Relaxed surfaces of Ni3Ge5AlZn (Immm)

Miller indices refer to the conventional cell with roughly a = 8.3 Å, b = 8.4 Å, c = 8.5 Å. A slab's termination, or an adsorbate's site, needn't be the most stable one. Unless it was free, the lattice is the bulk crystal's, which may come from another functional.

A (101) slab (4 Al, 20 Ge, 12 Ni and 4 Zn atoms), relaxed in r2SCAN with the first 16 atoms held:
40
Lattice="7.2694 0 0 2.3363 6.8837 0 0 0 24.3183" pbc="T T F"
Al 7.906 3.114 9.95
Al 5.49 6.486 9.95
Ni 1.106 0.793 10.855
Ni 7.432 5.326 10.919
Ge 5.883 0.722 10.95
Ge 2.574 5.339 10.95
Ge 3.02 2.164 11.434
Zn 5.43 3.891 11.405
Ge 7.368 1.786 12.91
Ni 4.907 1.871 12.897
Ni 3.349 4.045 12.897
Ge 8.157 4.131 12.884
Ge 4.059 6.403 12.91
Ge 6.533 6.397 12.884
Zn 2.826 2.025 14.39
Ge 5.236 3.753 14.36
Ge 3.701 0.924 6.972
Ge 6.683 3.087 7.005
Ge 2.064 3.208 6.972
Ge 5.071 5.336 7.005
Ni 6.088 0.812 7.256
Ni 2.725 5.504 7.256
Zn 7.778 5.574 8.283
Ge 0.822 0.589 8.401
Ge 5.118 1.996 9.003
Ge 3.535 4.205 9.003
Ni 2.667 1.911 9.078
Ni 5.922 4.244 9.074
Ni 0.849 0.608 14.861
Ge 5.655 0.573 14.917
Ni 7.144 5.12 14.865
Ge 2.36 5.171 14.917
Al 7.665 2.853 16.042
Al 5.165 6.342 16.042
Ni 5.615 4.024 16.628
Ni 2.327 1.668 16.713
Ge 4.709 1.762 16.984
Ge 3.182 3.892 16.984
Zn 0.239 0.171 17.181
Ge 7.563 5.42 17.253

A (211) slab (8 Al, 40 Ge, 24 Ni and 8 Zn atoms), relaxed in r2SCAN:
80
Lattice="7.2694 0 0 0.2071 12.1001 0 0 0 27.4187" pbc="T T F"
Ge 0.695 2.74 7.132
Ge 1.938 11.977 7.264
Zn 3.244 4.484 7.899
Ge 0.34 6.017 7.929
Al 3.235 7.449 7.968
Ge 5.143 10.154 7.996
Ge 5.031 1.796 8.064
Ni 2.639 1.946 8.276
Ni 5.143 6.008 8.306
Ni 2.786 9.927 8.32
Ge 6.006 3.962 9.083
Ge 6.099 8.017 9.094
Ni 1.189 3.841 9.244
Al 0.559 10.414 9.184
Ge 3.667 11.995 9.216
Ni 1.272 8.035 9.288
Ni 6.042 12 9.27
Zn 0.55 1.264 9.419
Ge 1.8 5.912 10.306
Ge 3.104 2.889 10.361
Ge 3.211 8.967 10.395
Ge 4.304 5.932 10.472
Al 5.47 1.396 11.092
Zn 5.628 10.419 11.096
Ge 0.187 3.929 11.438
Ni 0.319 11.968 11.446
Ni 5.016 3.831 11.534
Ge 0.245 7.9 11.46
Ni 5.098 7.979 11.518
Ge 2.749 11.958 11.502
Ge 0.954 1.856 12.585
Ni 3.449 1.962 12.556
Ni 1.019 5.896 12.624
Ge 5.896 5.908 12.582
Ni 3.548 9.879 12.573
Ge 1.069 9.961 12.575
Al 2.961 4.415 12.882
Zn 3.02 7.395 12.864
Ge 5.36 2.852 13.723
Ge 5.439 8.942 13.696
Ge 4.266 11.945 13.728
Ge 6.741 11.949 13.691
Al 0.569 7.379 14.537
Zn 0.51 4.4 14.555
Ge 2.461 1.833 14.843
Ni 7.251 1.915 14.845
Ni 2.511 5.898 14.795
Ge 4.903 5.886 14.836
Ge 2.576 9.938 14.833
Ni 7.35 9.832 14.863
Ni 5.701 3.815 15.901
Ni 5.784 7.963 15.885
Ge 0.988 11.936 15.917
Ge 3.285 3.894 15.959
Ge 3.343 7.865 15.98
Ni 3.418 11.926 15.973
Zn 5.171 1.375 16.323
Al 5.329 10.398 16.327
Ge 6.495 5.862 16.946
Ge 0.319 2.828 17.024
Ge 1.73 5.883 17.112
Ge 0.426 8.905 17.057
Zn 2.98 10.53 18
Ni 2.258 3.76 18.13
Ni 4.965 11.894 18.148
Al 2.971 1.381 18.235
Ni 2.341 7.954 18.175
Ge 7.339 11.9 18.203
Ge 4.7 3.777 18.325
Ge 4.794 7.832 18.336
Ni 0.744 1.868 19.099
Ni 5.656 5.787 19.113
Ni 0.891 9.849 19.143
Ge 5.656 1.64 19.423
Ge 5.769 9.998 19.354
Al 0.295 4.345 19.451
Ge 3.19 5.778 19.49
Zn 0.286 7.311 19.519
Ge 1.799 11.917 20.155
Ge 2.835 9.054 20.287

A (100) slab (6 Al, 30 Ge, 18 Ni and 6 Zn atoms), relaxed in r2SCAN:
60
Lattice="8.4689 0 0 0 8.6448 0 0 0 27.4453" pbc="T T F"
Ni 0 0 7.711
Ge 4.234 0 7.717
Ge 1.602 1.623 8.368
Ge 6.867 1.623 8.368
Ge 1.602 7.021 8.368
Ge 6.867 7.021 8.368
Zn 4.234 2.228 9.486
Al 2.114 4.322 9.495
Al 6.355 4.322 9.495
Zn 4.234 6.417 9.486
Ni 2.943 0 9.79
Ni 5.526 0 9.79
Ni 0 3.036 9.792
Ni 0 5.608 9.792
Ni 4.234 4.322 10.803
Ge 1.389 1.401 10.991
Ge 7.08 1.401 10.991
Ge 1.389 7.244 10.991
Ge 7.08 7.244 10.991
Ge 4.234 0 11.759
Ge 0 4.322 11.778
Ge 2.852 2.916 12.324
Ge 5.617 2.916 12.324
Ge 2.852 5.729 12.324
Ge 5.617 5.729 12.324
Ni 0 0 12.408
Al 2.092 0 13.723
Al 6.377 0 13.723
Ni 4.234 1.382 13.723
Zn 0 2.132 13.723
Ni 1.368 4.322 13.723
Ni 7.1 4.322 13.723
Zn 0 6.513 13.723
Ni 4.234 7.262 13.723
Ni 0 0 15.037
Ge 2.852 2.916 15.122
Ge 5.617 2.916 15.122
Ge 2.852 5.729 15.122
Ge 5.617 5.729 15.122
Ge 4.234 0 15.686
Ge 0 4.322 15.667
Ge 1.389 1.401 16.454
Ge 7.08 1.401 16.454
Ge 1.389 7.244 16.454
Ge 7.08 7.244 16.454
Ni 4.234 4.322 16.642
Ni 2.943 0 17.655
Ni 5.526 0 17.655
Ni 0 3.036 17.653
Ni 0 5.608 17.653
Zn 4.234 2.228 17.959
Al 2.114 4.322 17.95
Al 6.355 4.322 17.95
Zn 4.234 6.417 17.959
Ge 1.602 1.623 19.077
Ge 6.867 1.623 19.077
Ge 1.602 7.021 19.077
Ge 6.867 7.021 19.077
Ni 0 0 19.734
Ge 4.234 0 19.728

A (110) slab (4 Al, 20 Ge, 12 Ni and 4 Zn atoms), relaxed in r2SCAN with the first 16 atoms held:
40
Lattice="7.2694 0 0 -2.1291 6.9506 0 0 0 24.1948" pbc="T T F"
Al 3.361 2.891 9.869
Ge 0.978 4.653 9.888
Ge 4.404 0.355 11.348
Ge 6.091 2.636 11.348
Ge 1.93 0.337 11.367
Ni 1.313 2.754 11.358
Ni 2.892 4.888 11.358
Ge 5.384 5.007 11.367
Ge 3.227 2.99 12.827
Al 0.844 4.752 12.847
Ge 0.306 1.538 13.289
Ni -1.098 6.188 13.317
Ge 3.76 6.208 13.289
Ni 5.114 1.594 13.355
Zn 3.033 0.41 14.276
Zn 5.637 3.93 14.276
Ge -1.281 6.323 7.068
Al 5.88 1.027 7.207
Ge 1.468 2.679 7.284
Ge 3.009 4.762 7.284
Ni 3.837 2.538 7.592
Ni 0.611 4.924 7.647
Zn 3.265 0.296 8.141
Zn 5.813 3.742 8.141
Ge 0.481 1.438 9.343
Ge 3.906 6.07 9.343
Ni -0.898 6.04 9.427
Ni 5.277 1.473 9.454
Ni 3.562 2.742 15.17
Ge 1.14 2.802 15.219
Ge 2.795 5.04 15.219
Ni 0.414 5.07 15.155
Ge 5.357 1.414 15.823
Al -1.393 6.406 15.877
Ni 0.137 1.543 16.928
Ni 3.705 6.368 16.928
Ge 2.532 1.695 17.246
Ge -0.332 3.895 17.234
Ge 4.261 4.033 17.246
Ge 1.319 6.127 17.234
